Relaxed structures from a DFT study of an adlayer of CO on Al/Sc-terminated Al3Sc(111)

They can include metastable forms and reference structures, such as a clean host or a free molecule. Learned potentials proposed many of the starting structures, and made any amorphous part.

A slab (Al48C13O13Sc16), relaxed in rev-vdW-DF2 with the first 32 atoms held:
90
Lattice="11.5808 0 0 -5.7904 10.0292 0 0 0 25" pbc="T T F"
Sc 0 0 6
Al 2.895 0 6
Sc 5.79 0 6
Al 8.686 0 6
Al -1.448 2.507 6
Al 1.448 2.507 6
Al 4.343 2.507 6
Al 7.238 2.507 6
Sc -2.895 5.015 6
Al 0 5.015 6
Sc 2.895 5.015 6
Al 5.79 5.015 6
Al -4.343 7.522 6
Al -1.448 7.522 6
Al 1.448 7.522 6
Al 4.343 7.522 6
Al 1.448 0.836 8.364
Al 4.343 0.836 8.364
Al 7.238 0.836 8.364
Al 10.133 0.836 8.364
Sc 0 3.343 8.364
Al 2.895 3.343 8.364
Sc 5.79 3.343 8.364
Al 8.686 3.343 8.364
Al -1.448 5.85 8.364
Al 1.448 5.85 8.364
Al 4.343 5.85 8.364
Al 7.238 5.85 8.364
Sc -2.895 8.358 8.364
Al 0 8.358 8.364
Sc 2.895 8.358 8.364
Al 5.79 8.358 8.364
Al 0.08 1.606 10.705
Al 5.797 1.649 10.7
Sc 2.96 1.682 10.741
Al -1.493 4.24 10.692
Sc -0.021 6.715 10.737
Al -1.535 9.159 10.72
Al 1.443 9.197 10.716
Al 1.424 4.17 10.788
Al 4.327 4.23 10.76
Al 7.211 4.168 10.819
Al -2.934 6.66 10.771
Al 2.896 6.734 10.796
Sc 5.786 6.681 10.796
Al -4.37 9.217 10.75
Al 4.363 9.207 10.821
Sc 8.705 1.678 10.853
Al -1.005 2.747 12.797
Al 2.683 0.009 13.125
Al 1.508 2.484 13.124
Al 6.911 2.46 13.111
Al 5.699 4.954 13.126
Al -0.075 5.098 13.088
Al -1.616 7.525 13.108
Al 1.338 7.571 13.07
Al 4.334 7.694 13.117
Al 2.682 9.824 13.12
Sc -0.178 9.943 13.088
Al 4.262 2.496 13.236
Sc 2.792 5.143 13.335
Al 7.148 7.631 13.262
C 9.135 1.619 13.376
Sc 8.631 4.925 13.424
Sc 11.231 0.289 14.031
O 8.386 2.671 14.111
C 6.702 0.43 14.904
C 2.008 6.452 14.932
C -1.136 9.154 14.883
C 1.782 4.064 14.962
C 4.187 5.434 15.011
C -1.623 5.629 15.036
C 4.163 2.291 15.234
C 7.082 7.505 15.263
C 7.575 4.676 15.404
C 1.234 0.39 15.611
C -0.958 1.769 15.584
C 4.442 9.148 15.645
O 7.128 0.626 15.969
O 1.389 3.741 16.017
O -1.097 5.928 16.034
O 1.717 6.904 15.97
O -1.504 8.858 15.955
O 4.643 5.59 16.075
O 4.279 2.229 16.373
O -1.376 2.492 16.367
O 7.158 7.479 16.412
O 7.219 4.449 16.468
O 1.894 0.477 16.55
O 3.999 8.629 16.571

A slab (Al48C13O13Sc16), relaxed in rev-vdW-DF2 with the first 32 atoms held:
90
Lattice="11.5808 0 0 -5.7904 10.0292 0 0 0 25" pbc="T T F"
Sc 0 0 6
Al 2.895 0 6
Sc 5.79 0 6
Al 8.686 0 6
Al -1.448 2.507 6
Al 1.448 2.507 6
Al 4.343 2.507 6
Al 7.238 2.507 6
Sc -2.895 5.015 6
Al 0 5.015 6
Sc 2.895 5.015 6
Al 5.79 5.015 6
Al -4.343 7.522 6
Al -1.448 7.522 6
Al 1.448 7.522 6
Al 4.343 7.522 6
Al 1.448 0.836 8.364
Al 4.343 0.836 8.364
Al 7.238 0.836 8.364
Al 10.133 0.836 8.364
Sc 0 3.343 8.364
Al 2.895 3.343 8.364
Sc 5.79 3.343 8.364
Al 8.686 3.343 8.364
Al -1.448 5.85 8.364
Al 1.448 5.85 8.364
Al 4.343 5.85 8.364
Al 7.238 5.85 8.364
Sc -2.895 8.358 8.364
Al 0 8.358 8.364
Sc 2.895 8.358 8.364
Al 5.79 8.358 8.364
Al 5.804 1.669 10.743
Al -1.45 4.153 10.683
Al 4.376 4.197 10.749
Al 7.216 4.165 10.732
Al -2.904 6.696 10.706
Sc -0.029 6.684 10.684
Al 1.453 9.203 10.716
Al 0.012 1.7 10.789
Sc 2.924 1.685 10.816
Sc 8.685 1.673 10.766
Al 1.518 4.199 10.804
Al 2.913 6.687 10.778
Sc 5.819 6.685 10.841
Al -4.334 9.228 10.771
Al -1.451 9.195 10.781
Al 4.35 9.188 10.764
C 1.487 5.865 12.054
Al 2.864 9.917 13
Al 7.203 2.544 13.082
Al -1.455 2.558 13.062
Al 1.451 2.563 13.134
Al 0.002 4.884 13.052
Sc -2.841 5.003 13.103
Al 5.791 4.955 13.15
Al -1.582 7.528 13.138
Al 4.347 7.617 13.128
Al -2.904 9.95 13.11
Al 4.406 2.528 13.188
Al 1.607 7.514 13.185
Al -4.317 7.504 13.301
Sc 0.025 10.018 13.307
Sc -0.035 0.108 13.36
Sc 2.921 5.035 13.682
O 0.013 7.914 13.85
C 7.251 0.659 14.856
C -0.803 1.472 14.939
C 7.857 4.208 14.944
C -1.675 5.587 14.866
C 1.418 0.502 14.958
C 4.478 5.617 15.142
C 4.858 9.067 15.059
C 4.492 2.601 15.188
C 2.162 6.397 15.25
C -4.162 7.469 15.315
C -0.957 9.794 15.334
C 1.956 3.955 15.363
O 7.773 0.933 15.869
O -1.224 5.831 15.916
O 1.928 0.696 15.995
O -1.035 1.949 15.98
O 7.526 3.912 16.021
O 5.092 5.858 16.106
O 4.469 8.737 16.106
O 1.896 6.972 16.222
O 4.705 2.669 16.319
O 1.487 3.559 16.344
O -3.892 7.497 16.428
O -1.271 9.546 16.406

A slab (Al48C13O13Sc16), relaxed in rev-vdW-DF2 with the first 32 atoms held:
90
Lattice="11.5808 0 0 -5.7904 10.0292 0 0 0 25" pbc="T T F"
Sc 0 0 6
Al 2.895 0 6
Sc 5.79 0 6
Al 8.686 0 6
Al -1.448 2.507 6
Al 1.448 2.507 6
Al 4.343 2.507 6
Al 7.238 2.507 6
Sc -2.895 5.015 6
Al 0 5.015 6
Sc 2.895 5.015 6
Al 5.79 5.015 6
Al -4.343 7.522 6
Al -1.448 7.522 6
Al 1.448 7.522 6
Al 4.343 7.522 6
Al 1.448 0.836 8.364
Al 4.343 0.836 8.364
Al 7.238 0.836 8.364
Al 10.133 0.836 8.364
Sc 0 3.343 8.364
Al 2.895 3.343 8.364
Sc 5.79 3.343 8.364
Al 8.686 3.343 8.364
Al -1.448 5.85 8.364
Al 1.448 5.85 8.364
Al 4.343 5.85 8.364
Al 7.238 5.85 8.364
Sc -2.895 8.358 8.364
Al 0 8.358 8.364
Sc 2.895 8.358 8.364
Al 5.79 8.358 8.364
Al 0.072 1.594 10.734
Al 5.779 1.584 10.709
Sc 2.925 1.697 10.749
Al 4.364 4.16 10.708
Al -1.474 4.289 10.724
Al -2.944 6.629 10.709
Al 2.914 6.686 10.698
Al -4.38 9.189 10.744
Al -1.539 9.201 10.742
Sc 8.734 1.717 10.827
Al 1.381 4.167 10.768
Al 7.2 4.151 10.826
Sc 5.771 6.653 10.792
Al 1.458 9.208 10.758
Al 4.371 9.213 10.837
Sc 0.003 6.785 10.864
Al -0.989 2.77 12.815
Al -2.128 7.55 13.019
Al 2.726 9.87 13.047
Al 6.888 2.303 13.079
Al 5.681 4.85 13.121
Sc 2.935 4.929 13.053
Al 4.335 7.63 13.143
Al -3.228 10.016 13.137
Al 1.504 2.469 13.236
Al 0.002 5.11 13.168
Al 1.768 7.419 13.152
Al 4.259 2.318 13.29
C 9.082 1.696 13.362
C -0.287 7.122 13.407
Sc -0.209 9.598 13.394
Sc 8.471 4.807 13.479
Al 6.926 7.585 13.534
Sc 11.185 0.299 14.095
O 8.292 2.653 14.159
O 0.514 7.739 14.422
C 1.656 4.588 14.788
C 3.905 5.53 14.909
C 6.609 0.477 15.133
C 3.773 2.354 15.244
C -1.889 5.564 15.204
C -1.444 9.354 15.229
C 7.192 4.636 15.314
C 6.883 7.459 15.546
C -0.993 1.845 15.588
C 4.179 9.189 15.57
C 1.006 0.357 15.837
O 1.216 4.476 15.877
O 4.232 5.766 16.004
O 7.044 0.831 16.143
O -1.42 5.932 16.191
O 6.703 4.388 16.327
O -1.874 9.118 16.271
O 3.675 2.464 16.386
O -1.38 2.595 16.364
O 3.58 8.683 16.417
O 6.929 7.414 16.693
O 1.571 0.451 16.833

A slab (Al48C14O14Sc16), relaxed in rev-vdW-DF2 with the first 32 atoms held:
92
Lattice="11.5808 0 0 -5.7904 10.0292 0 0 0 25" pbc="T T F"
Sc 0 0 6
Al 2.895 0 6
Sc 5.79 0 6
Al 8.686 0 6
Al -1.448 2.507 6
Al 1.448 2.507 6
Al 4.343 2.507 6
Al 7.238 2.507 6
Sc -2.895 5.015 6
Al 0 5.015 6
Sc 2.895 5.015 6
Al 5.79 5.015 6
Al -4.343 7.522 6
Al -1.448 7.522 6
Al 1.448 7.522 6
Al 4.343 7.522 6
Al 1.448 0.836 8.364
Al 4.343 0.836 8.364
Al 7.238 0.836 8.364
Al 10.133 0.836 8.364
Sc 0 3.343 8.364
Al 2.895 3.343 8.364
Sc 5.79 3.343 8.364
Al 8.686 3.343 8.364
Al -1.448 5.85 8.364
Al 1.448 5.85 8.364
Al 4.343 5.85 8.364
Al 7.238 5.85 8.364
Sc -2.895 8.358 8.364
Al 0 8.358 8.364
Sc 2.895 8.358 8.364
Al 5.79 8.358 8.364
Al 5.796 1.629 10.739
Sc 8.681 1.679 10.665
Al 4.375 4.176 10.749
Al -2.923 6.617 10.689
Al 2.952 6.635 10.702
Al -1.468 9.233 10.73
Al 1.464 9.179 10.714
Al 0.022 1.656 10.772
Sc 2.909 1.683 10.84
Al -1.418 4.209 10.781
Al 1.45 4.188 10.808
Al 7.236 4.153 10.779
Sc 5.804 6.67 10.787
Al -4.319 9.197 10.765
Al 4.395 9.198 10.806
Sc 0 6.739 10.859
C 10.187 0.849 12.048
Al -1.92 7.602 12.888
Al 1.848 7.559 12.928
Al 7.102 2.434 13.127
Al 1.453 2.622 13.142
Al 0.013 4.93 13.101
Al 5.811 4.851 13.089
Al 4.417 7.56 13.132
Al 2.949 9.964 13.091
Al -1.278 2.506 13.17
C -0.127 6.958 13.205
Al -2.944 9.998 13.183
Al 4.391 2.389 13.319
Al 7.138 7.455 13.3
Sc 0.045 9.858 13.339
Sc 8.616 4.907 13.384
Sc 3.023 5.011 13.382
Sc 0.034 0.037 13.696
O 8.7 2.839 13.865
O 0.541 7.833 14.138
C 4.501 5.463 14.918
C 7.045 0.597 15.021
C -1.526 5.587 15
C 2.402 6.289 15.046
C 2.042 3.963 15.076
C 1.531 0.61 15.195
C -0.747 1.405 15.242
C 4.515 2.483 15.328
C -4.182 7.536 15.287
C -1.032 9.515 15.277
C 4.907 8.988 15.402
C 7.698 4.595 15.457
O 5.061 5.687 15.931
O 7.512 0.945 16.03
O -1.032 5.926 15.994
O 1.609 3.662 16.116
O 2.213 6.769 16.084
O 2.112 0.864 16.177
O -1.026 1.986 16.208
O -1.379 9.265 16.342
O 4.765 2.58 16.444
O -3.905 7.609 16.402
O 4.471 8.589 16.396
O 7.441 4.277 16.523

A slab (Al48C14O14Sc16), relaxed in rev-vdW-DF2 with the first 32 atoms held:
92
Lattice="11.5808 0 0 -5.7904 10.0292 0 0 0 25" pbc="T T F"
Sc 0 0 6
Al 2.895 0 6
Sc 5.79 0 6
Al 8.686 0 6
Al -1.448 2.507 6
Al 1.448 2.507 6
Al 4.343 2.507 6
Al 7.238 2.507 6
Sc -2.895 5.015 6
Al 0 5.015 6
Sc 2.895 5.015 6
Al 5.79 5.015 6
Al -4.343 7.522 6
Al -1.448 7.522 6
Al 1.448 7.522 6
Al 4.343 7.522 6
Al 1.448 0.836 8.364
Al 4.343 0.836 8.364
Al 7.238 0.836 8.364
Al 10.133 0.836 8.364
Sc 0 3.343 8.364
Al 2.895 3.343 8.364
Sc 5.79 3.343 8.364
Al 8.686 3.343 8.364
Al -1.448 5.85 8.364
Al 1.448 5.85 8.364
Al 4.343 5.85 8.364
Al 7.238 5.85 8.364
Sc -2.895 8.358 8.364
Al 0 8.358 8.364
Sc 2.895 8.358 8.364
Al 5.79 8.358 8.364
Al 0.052 1.582 10.677
Al 5.758 1.596 10.747
Al -1.483 4.289 10.706
Al -2.952 6.657 10.736
Al 2.916 6.65 10.712
Al -1.562 9.203 10.745
Al 1.437 9.226 10.737
Sc 2.897 1.694 10.762
Sc 8.724 1.725 10.817
Al 1.389 4.176 10.819
Al 4.368 4.155 10.762
Al 7.223 4.16 10.818
Sc 5.768 6.659 10.775
Al -4.398 9.18 10.755
Al 4.356 9.213 10.806
Sc -0.019 6.783 10.855
Al -0.937 2.73 12.764
Al 1.775 7.471 13.015
Al 2.723 9.888 13.01
Al 6.855 2.353 13.103
Al 5.768 4.913 13.097
Al -2.123 7.507 13.086
Al 4.356 7.606 13.086
Al -3.217 9.951 13.095
Sc 2.965 4.918 13.241
Al -0.005 5.09 13.167
C 9.08 1.721 13.318
Al 4.218 2.231 13.321
Al 1.559 2.392 13.347
C -0.23 7.126 13.293
Sc -0.251 9.604 13.41
Sc 8.56 4.744 13.504
Al 6.927 7.45 13.5
Sc 11.213 0.224 13.944
O 8.3 2.612 14.167
O 0.554 7.746 14.323
C 1.54 4.314 14.824
C 4.267 4.314 14.903
C 2.955 1.794 15.026
C 2.891 6.258 14.955
C -1.656 5.631 15.051
C 6.34 0.652 15.18
C -1.467 9.173 15.223
C 6.039 7 15.271
C -0.77 1.83 15.414
C 3.968 9.561 15.465
C 7.659 4.65 15.587
C -4.982 9.766 15.782
O 1.119 4.188 15.917
O 4.672 4.087 15.979
O -1.146 6 16.027
O 2.806 6.708 16.024
O 6.646 1.107 16.195
O 2.976 1.78 16.196
O -1.143 2.581 16.201
O -1.901 8.919 16.259
O 5.715 6.882 16.376
O 3.305 9.344 16.38
O 7.382 4.519 16.686
O -4.531 9.6 16.822

A slab (Al48C14O14Sc16), relaxed in rev-vdW-DF2 with the first 32 atoms held:
92
Lattice="11.5808 0 0 -5.7904 10.0292 0 0 0 25" pbc="T T F"
Sc 0 0 6
Al 2.895 0 6
Sc 5.79 0 6
Al 8.686 0 6
Al -1.448 2.507 6
Al 1.448 2.507 6
Al 4.343 2.507 6
Al 7.238 2.507 6
Sc -2.895 5.015 6
Al 0 5.015 6
Sc 2.895 5.015 6
Al 5.79 5.015 6
Al -4.343 7.522 6
Al -1.448 7.522 6
Al 1.448 7.522 6
Al 4.343 7.522 6
Al 1.448 0.836 8.364
Al 4.343 0.836 8.364
Al 7.238 0.836 8.364
Al 10.133 0.836 8.364
Sc 0 3.343 8.364
Al 2.895 3.343 8.364
Sc 5.79 3.343 8.364
Al 8.686 3.343 8.364
Al -1.448 5.85 8.364
Al 1.448 5.85 8.364
Al 4.343 5.85 8.364
Al 7.238 5.85 8.364
Sc -2.895 8.358 8.364
Al 0 8.358 8.364
Sc 2.895 8.358 8.364
Al 5.79 8.358 8.364
Al 5.798 1.629 10.739
Sc 8.684 1.677 10.665
Al 4.377 4.175 10.749
Al -2.921 6.615 10.689
Al 2.954 6.634 10.701
Al -1.465 9.232 10.73
Al 1.466 9.177 10.714
Al 0.025 1.657 10.772
Sc 2.911 1.681 10.841
Al -1.416 4.207 10.782
Al 1.454 4.187 10.807
Al 7.239 4.151 10.779
Sc 5.806 6.669 10.788
Al -4.316 9.196 10.767
Al 4.398 9.197 10.805
Sc 0.002 6.737 10.859
C 10.192 0.847 12.048
Al -1.916 7.601 12.887
Al 1.849 7.555 12.928
Al 7.107 2.431 13.127
Al 1.459 2.624 13.144
Al 5.817 4.848 13.09
Al 0.019 4.926 13.1
Al 4.42 7.561 13.132
Al 2.954 9.959 13.089
Al -1.274 2.502 13.172
C -0.125 6.951 13.206
Al -2.935 9.996 13.185
Al 4.398 2.388 13.318
Al 7.142 7.451 13.301
Sc 0.053 9.856 13.339
Sc 8.621 4.904 13.385
Sc 3.031 5.011 13.381
Sc 0.045 0.038 13.693
O 8.705 2.836 13.867
O 0.541 7.828 14.138
C 4.51 5.471 14.914
C 7.067 0.585 15.016
C -1.515 5.563 15.007
C 2.404 6.288 15.044
C 2.081 3.952 15.085
C 1.556 0.602 15.183
C -0.703 1.424 15.238
C 4.543 2.477 15.327
C -4.172 7.532 15.287
C -1.013 9.511 15.285
C 4.916 8.999 15.406
C 7.699 4.592 15.455
O 5.068 5.698 15.927
O 7.541 0.928 16.024
O -1.017 5.895 16.001
O 1.665 3.647 16.13
O 2.217 6.769 16.083
O 2.139 0.853 16.165
O -0.963 2.016 16.203
O 4.805 2.574 16.44
O -3.891 7.607 16.401
O 4.478 8.604 16.4
O -1.353 9.257 16.35
O 7.439 4.272 16.52

A slab (Al48C14O14Sc16), relaxed in rev-vdW-DF2 with the first 32 atoms held:
92
Lattice="11.5808 0 0 -5.7904 10.0292 0 0 0 25" pbc="T T F"
Sc 0 0 6
Al 2.895 0 6
Sc 5.79 0 6
Al 8.686 0 6
Al -1.448 2.507 6
Al 1.448 2.507 6
Al 4.343 2.507 6
Al 7.238 2.507 6
Sc -2.895 5.015 6
Al 0 5.015 6
Sc 2.895 5.015 6
Al 5.79 5.015 6
Al -4.343 7.522 6
Al -1.448 7.522 6
Al 1.448 7.522 6
Al 4.343 7.522 6
Al 1.448 0.836 8.364
Al 4.343 0.836 8.364
Al 7.238 0.836 8.364
Al 10.133 0.836 8.364
Sc 0 3.343 8.364
Al 2.895 3.343 8.364
Sc 5.79 3.343 8.364
Al 8.686 3.343 8.364
Al -1.448 5.85 8.364
Al 1.448 5.85 8.364
Al 4.343 5.85 8.364
Al 7.238 5.85 8.364
Sc -2.895 8.358 8.364
Al 0 8.358 8.364
Sc 2.895 8.358 8.364
Al 5.79 8.358 8.364
Al 0.029 1.601 10.693
Al 5.752 1.623 10.715
Al 4.351 4.143 10.739
Al 7.202 4.203 10.746
Al -2.933 6.637 10.715
Al 2.924 6.616 10.693
Al -4.335 9.158 10.739
Al -1.484 9.217 10.747
Sc 2.861 1.674 10.752
Sc 8.721 1.775 10.838
Al 1.416 4.18 10.794
Al -1.434 4.261 10.785
Sc 5.756 6.689 10.752
Sc 0.036 6.79 10.838
Al 4.311 9.194 10.794
Al 1.461 9.275 10.786
Al 6.703 2.431 13.021
Al -0.995 2.537 12.972
Al -1.982 7.446 13.021
Al 1.9 7.552 12.972
Al 8.692 0.013 13.086
Al 5.761 4.88 13.054
Al 0.007 5.026 13.085
Al -2.925 9.895 13.054
C 8.57 2.033 13.296
Al 4.211 2.198 13.318
Al 1.588 2.314 13.29
Sc 2.95 4.844 13.277
C -0.115 7.047 13.296
Al 7.106 7.213 13.318
Al 4.483 7.328 13.29
Sc 5.845 9.859 13.277
Sc 8.583 4.546 13.487
Sc -0.102 9.562 13.489
O 9.355 2.685 14.307
O 0.669 7.699 14.307
C 1.425 4.215 14.785
C 4.32 9.23 14.785
C -0.088 1.131 15.037
C 2.802 1.649 14.965
C 4.157 4.114 14.95
C 2.807 6.145 15.037
C 5.697 6.664 14.965
C -4.529 9.129 14.951
C 6.92 0.572 15.081
C -1.765 5.584 15.079
C 7.619 4.294 15.529
C -1.066 9.307 15.531
O 0.94 4.073 15.849
O 3.835 9.088 15.849
O 7.392 1.001 16.044
O 4.58 3.865 16.01
O -1.293 6.012 16.042
O -4.106 8.88 16.01
O -0.17 1.578 16.102
O 2.803 1.569 16.133
O 2.726 6.593 16.102
O 5.698 6.584 16.132
O 7.298 4.163 16.614
O -1.387 9.174 16.616

A slab (Al48C16O16Sc16), relaxed in rev-vdW-DF2 with the first 32 atoms held:
96
Lattice="11.5808 0 0 -5.7904 10.0292 0 0 0 25" pbc="T T F"
Sc 0 0 6
Al 2.895 0 6
Sc 5.79 0 6
Al 8.686 0 6
Al -1.448 2.507 6
Al 1.448 2.507 6
Al 4.343 2.507 6
Al 7.238 2.507 6
Sc -2.895 5.015 6
Al 0 5.015 6
Sc 2.895 5.015 6
Al 5.79 5.015 6
Al -4.343 7.522 6
Al -1.448 7.522 6
Al 1.448 7.522 6
Al 4.343 7.522 6
Al 1.448 0.836 8.364
Al 4.343 0.836 8.364
Al 7.238 0.836 8.364
Al 10.133 0.836 8.364
Sc 0 3.343 8.364
Al 2.895 3.343 8.364
Sc 5.79 3.343 8.364
Al 8.686 3.343 8.364
Al -1.448 5.85 8.364
Al 1.448 5.85 8.364
Al 4.343 5.85 8.364
Al 7.238 5.85 8.364
Sc -2.895 8.358 8.364
Al 0 8.358 8.364
Sc 2.895 8.358 8.364
Al 5.79 8.358 8.364
Al 4.177 4.225 10.519
Al 0.026 1.683 10.727
Sc 8.715 1.664 10.712
Al 7.258 4.17 10.729
Al 2.913 6.674 10.701
Al 4.381 9.214 10.701
Al 5.774 1.691 10.829
Al -1.462 4.23 10.78
Al 1.42 4.209 10.795
Sc 5.824 6.642 10.827
Al -2.903 6.691 10.758
Al -4.327 9.213 10.769
Al -1.413 9.188 10.84
Al 1.431 9.21 10.825
Sc 0.014 6.716 10.871
Sc 2.909 1.69 10.975
C 8.619 3.374 12.159
Al 5.28 4.41 12.707
O -1.791 4.069 12.775
Al 4.335 7.752 12.923
Al 1.794 7.54 13.038
Al -2.933 9.855 13.021
Al 7.206 2.377 13.116
Al -0.186 3.045 13.082
Al 2.793 3.649 13.073
Al -1.819 7.397 13.135
Al 8.691 0.034 13.173
C 3.517 1.734 13.199
Sc -0.054 0.197 13.297
C 5.57 6.258 13.283
Sc 7.937 5.189 13.37
C -0.002 6.71 13.543
Sc 0.075 9.961 13.97
O 4.423 1.603 14.275
Al 0.943 5.11 14.254
Al -4.247 8.009 14.268
O 0.513 7.954 14.278
O 6.478 6.39 14.444
C 10.249 1.511 14.455
C 5.12 8.836 14.79
Al 5.345 3.066 14.909
C 1.056 0.839 15.082
Sc 4.226 5.757 15.149
O 9.695 2.191 15.257
C 7.542 0.051 15.414
C 8.572 4.835 15.585
O 4.746 8.165 15.737
O 1.458 1.102 16.136
C 0.442 4.457 16.078
C -0.699 9.598 16.095
C 3.545 3.921 16.17
C -3.677 8.031 16.228
O 8.263 0.029 16.327
C 2.512 6.651 16.335
C 6.255 2.391 16.56
O 8.779 4.762 16.708
O 3.237 3.053 16.896
O 0.227 3.951 17.084
C 5.281 5.548 17.147
O 1.758 7.129 17.059
O -0.868 9.407 17.211
O -3.363 8.059 17.324
O 6.938 2.34 17.485
O 5.802 5.405 18.157

A slab (Al48C16O16Sc16), relaxed in rev-vdW-DF2 with the first 32 atoms held:
96
Lattice="11.5808 0 0 -5.7904 10.0292 0 0 0 25" pbc="T T F"
Sc 0 0 6
Al 2.895 0 6
Sc 5.79 0 6
Al 8.686 0 6
Al -1.448 2.507 6
Al 1.448 2.507 6
Al 4.343 2.507 6
Al 7.238 2.507 6
Sc -2.895 5.015 6
Al 0 5.015 6
Sc 2.895 5.015 6
Al 5.79 5.015 6
Al -4.343 7.522 6
Al -1.448 7.522 6
Al 1.448 7.522 6
Al 4.343 7.522 6
Al 1.448 0.836 8.364
Al 4.343 0.836 8.364
Al 7.238 0.836 8.364
Al 10.133 0.836 8.364
Sc 0 3.343 8.364
Al 2.895 3.343 8.364
Sc 5.79 3.343 8.364
Al 8.686 3.343 8.364
Al -1.448 5.85 8.364
Al 1.448 5.85 8.364
Al 4.343 5.85 8.364
Al 7.238 5.85 8.364
Sc -2.895 8.358 8.364
Al 0 8.358 8.364
Sc 2.895 8.358 8.364
Al 5.79 8.358 8.364
Al -0.011 1.688 10.69
Al 5.78 1.688 10.69
Al -1.451 4.181 10.683
Al 1.428 4.18 10.69
Al 4.339 4.181 10.683
Al 7.218 4.18 10.69
Al -2.906 6.703 10.69
Al 2.885 6.703 10.69
Al -4.346 9.196 10.683
Al -1.467 9.194 10.69
Al 1.444 9.196 10.683
Al 4.323 9.194 10.69
Sc 2.886 1.677 10.95
Sc 8.676 1.677 10.95
Sc 5.781 6.692 10.95
Sc -0.01 6.692 10.95
Sc 5.771 0.011 12.947
Sc 11.561 0.011 12.947
Sc 2.875 5.026 12.947
Sc 8.666 5.026 12.947
Al -1.42 2.544 13.29
Al 1.386 2.543 13.287
Al 4.371 2.544 13.29
Al 7.176 2.543 13.287
Al -0.018 4.972 13.29
Al 5.773 4.972 13.29
Al -4.315 7.559 13.29
Al -1.509 7.558 13.287
Al 1.475 7.559 13.29
Al 4.281 7.558 13.287
Al -2.913 9.987 13.29
Al 2.877 9.987 13.29
C 5.784 0.004 15.148
C 11.574 0.004 15.148
C 2.889 5.018 15.148
C 8.679 5.019 15.148
C 2.886 0.063 15.274
C 8.676 0.063 15.274
C 1.481 2.488 15.27
C 4.284 2.485 15.274
C 7.271 2.488 15.27
C 10.074 2.485 15.274
C -0.01 5.077 15.274
C 5.781 5.077 15.274
C -1.414 7.503 15.27
C 1.389 7.499 15.274
C 4.376 7.503 15.27
C 7.179 7.499 15.274
O 5.786 0.003 16.303
O 11.576 0.003 16.303
O 2.891 5.017 16.303
O 8.681 5.017 16.303
O -1.426 2.526 16.421
O 1.408 2.53 16.417
O 4.364 2.526 16.421
O 7.198 2.53 16.417
O -0.005 4.987 16.421
O 5.786 4.987 16.421
O -4.321 7.54 16.421
O -1.487 7.545 16.417
O 1.469 7.54 16.421
O 4.303 7.545 16.417
O -2.9 10.002 16.421
O 2.89 10.002 16.421

A slab (Al48C16O16Sc16), relaxed in rev-vdW-DF2 with the first 32 atoms held:
96
Lattice="11.5808 0 0 -5.7904 10.0292 0 0 0 25" pbc="T T F"
Sc 0 0 6
Al 2.895 0 6
Sc 5.79 0 6
Al 8.686 0 6
Al -1.448 2.507 6
Al 1.448 2.507 6
Al 4.343 2.507 6
Al 7.238 2.507 6
Sc -2.895 5.015 6
Al 0 5.015 6
Sc 2.895 5.015 6
Al 5.79 5.015 6
Al -4.343 7.522 6
Al -1.448 7.522 6
Al 1.448 7.522 6
Al 4.343 7.522 6
Al 1.448 0.836 8.364
Al 4.343 0.836 8.364
Al 7.238 0.836 8.364
Al 10.133 0.836 8.364
Sc 0 3.343 8.364
Al 2.895 3.343 8.364
Sc 5.79 3.343 8.364
Al 8.686 3.343 8.364
Al -1.448 5.85 8.364
Al 1.448 5.85 8.364
Al 4.343 5.85 8.364
Al 7.238 5.85 8.364
Sc -2.895 8.358 8.364
Al 0 8.358 8.364
Sc 2.895 8.358 8.364
Al 5.79 8.358 8.364
Al 4.175 4.223 10.518
Al 0.025 1.681 10.729
Sc 8.714 1.662 10.712
Al 7.258 4.168 10.729
Al 2.91 6.673 10.701
Al 4.38 9.211 10.701
Al 5.774 1.689 10.827
Al -1.463 4.227 10.782
Al 1.419 4.207 10.796
Sc 5.823 6.64 10.828
Al -2.905 6.688 10.758
Al -4.329 9.21 10.769
Al -1.413 9.187 10.841
Al 1.43 9.209 10.825
Sc 0.012 6.714 10.87
Sc 2.908 1.687 10.973
C 8.619 3.371 12.16
Al 5.278 4.407 12.705
O -1.792 4.066 12.778
Al 4.33 7.747 12.922
Al 1.788 7.539 13.038
Al -2.936 9.851 13.021
Al 7.206 2.373 13.115
Al -0.187 3.041 13.085
Al 2.79 3.642 13.073
Al -1.822 7.393 13.135
Al 8.688 0.031 13.174
C 3.514 1.729 13.198
Sc -0.057 0.191 13.298
C 5.567 6.254 13.282
Sc 7.935 5.185 13.372
C -0.005 6.705 13.542
Sc 0.072 9.958 13.979
O 4.425 1.6 14.271
Al 0.946 5.109 14.253
Al -4.25 8.005 14.271
O 0.504 7.951 14.278
O 6.475 6.386 14.443
C 10.246 1.504 14.456
C 5.113 8.828 14.788
Al 5.345 3.064 14.906
C 1.047 0.819 15.091
Sc 4.214 5.751 15.146
O 9.689 2.182 15.258
C 7.54 0.04 15.422
C 8.566 4.826 15.586
O 4.738 8.156 15.734
O 1.445 1.071 16.149
C 0.436 4.432 16.065
C -0.709 9.611 16.104
C 3.537 3.908 16.156
C -3.66 8 16.224
O 8.261 0.015 16.335
C 2.496 6.635 16.332
C 6.261 2.391 16.55
O 8.774 4.752 16.709
O 3.23 3.035 16.875
O 0.221 3.91 17.064
C 5.256 5.541 17.15
O 1.738 7.108 17.057
O -0.886 9.432 17.221
O -3.331 7.994 17.317
O 6.944 2.341 17.476
O 5.767 5.396 18.165
